Relaxed surfaces of Tm5As2S4 (P2/m)

Miller indices refer to the conventional cell with roughly a = 9.5 Å, b = 3.9 Å, c = 6.7 Å, beta = 90.3°. A slab's termination, or an adsorbate's site, needn't be the most stable one. Unless it was free, the lattice is the bulk crystal's, which may come from another functional.

A (10-1) slab (4 As, 8 S and 10 Tm atoms), relaxed in r2SCAN with the first 11 atoms held:
22
Lattice="3.9297 0 0 0 11.78 0 0 0 23.7106" pbc="T T F"
Tm 1.965 1.868 10.359
S 0 11.683 10.445
As 0 3.887 10.464
S 0 7.87 10.484
Tm 1.965 9.777 10.464
Tm 1.965 5.906 10.57
S 1.965 9.82 13.141
As 1.965 1.883 13.21
Tm 0 3.881 13.232
Tm 0 11.665 13.187
S 1.965 5.726 13.279
As 1.965 5.895 7.642
Tm 0 3.855 7.744
S 1.965 2.109 7.757
Tm 0 7.888 7.819
S 1.965 9.63 7.88
Tm 1.965 9.636 15.723
Tm 1.965 5.837 15.797
Tm 1.965 1.823 15.894
S 0 3.893 16.073
As 0 11.605 16.139
S 0 7.685 16.161

A (100) slab (8 As, 16 S and 20 Tm atoms), relaxed in r2SCAN:
44
Lattice="6.7975 0 0 0 7.8593 0 0 0 34.3317" pbc="T T F"
Tm 3.466 5.894 8.065
S 4.596 3.989 9.185
S 1.251 5.894 9.19
S 4.596 7.8 9.185
S 1.201 1.965 9.284
Tm 5.793 1.965 10.683
Tm 2.302 0.076 10.752
Tm 2.302 3.853 10.752
Tm 5.76 5.894 10.816
As 0.085 0.011 12.417
As 3.481 1.965 12.399
As 0.085 3.919 12.417
As 3.438 5.894 12.397
Tm 4.628 3.937 14.03
Tm 4.628 7.852 14.03
Tm 1.184 1.965 14.119
Tm 1.182 5.894 14.108
S 5.68 1.965 15.545
S 2.407 0 15.637
S 2.407 3.93 15.637
S 5.675 5.894 15.555
Tm 3.547 1.965 17.162
Tm 3.543 5.894 17.17
S 4.683 0 18.695
S 4.683 3.93 18.695
S 1.415 1.965 18.776
S 1.41 5.894 18.787
Tm 5.908 1.965 20.224
Tm 5.906 5.894 20.213
Tm 2.462 0.007 20.302
Tm 2.462 3.923 20.302
As 3.652 1.965 21.934
As 0.207 3.94 21.915
As 3.609 5.894 21.932
As 0.207 7.849 21.915
Tm 1.33 1.965 23.515
Tm 4.788 4.006 23.58
Tm 1.297 5.894 23.648
Tm 4.788 7.783 23.58
S 5.889 5.894 25.048
S 2.494 0.06 25.147
S 5.839 1.965 25.142
S 2.494 3.87 25.147
Tm 3.624 1.965 26.266
